Tetragonal K2NaBaAlSe4 from first principles

This crystal was modelled from Na3BaAlSe4 (P-43m; itself a randomly generated crystal) by replacing 66.7% of the Na by K in an ordered pattern.

How was it computed?
Structure relaxed by PBEsol in the program VASP. Also run on that structure: the hybrid B3LYP (VASP).

Computing times, on virtual CPUs of a shared server
Method | k-points | One run
PBEsol (VASP) | 4×4×4 | 2 min on 1 CPU
B3LYP (VASP) | 2×2×2 | 4.8 min on 1 CPU
One run is the wall time to compute the 9-atom cell from scratch, at fixed geometry with those k-points, plus any analysis of its bands, orbitals and charges, which differs between methods.

A machine-learned potential finds that this structure, once disturbed, distorts and gains at least 373 meV per atom.

What does the calculation predict?
Method | Band gap (eV) | Formation energy (eV/atom) | Volume per atom (Å³) | Harmonic-mean electron mass (m_e)
PBEsol | 1.52 | −0.828 | 32.13 | 0.416
B3LYP | 2.93 | n/a | n/a | n/a

In PBEsol the gap is nearly direct; the valence edge is mainly Se p; the conduction edge is mainly Se s, Ba s and Al s.

What is known of its stability?
At 0 K, PBEsol finds it unstable, with imaginary vibration at the zone centre (down to 34i cm⁻¹).

Where are the atoms?
The crystal is tetragonal (P-42m). Its primitive cell in extended XYZ format, in Å:
9
Lattice="-6.6343 0 0 0 0 6.6343 0 6.5702 0" pbc="T T T"
K -3.317 0 0
K 0 0 3.317
Na 0 3.285 0
Al -3.317 3.285 3.317
Se -1.819 4.587 1.819
Se -4.815 1.983 1.819
Se -1.819 1.983 4.815
Se -4.815 4.587 4.815
Ba 0 0 0

Al has 4 Se at 2.49 Å.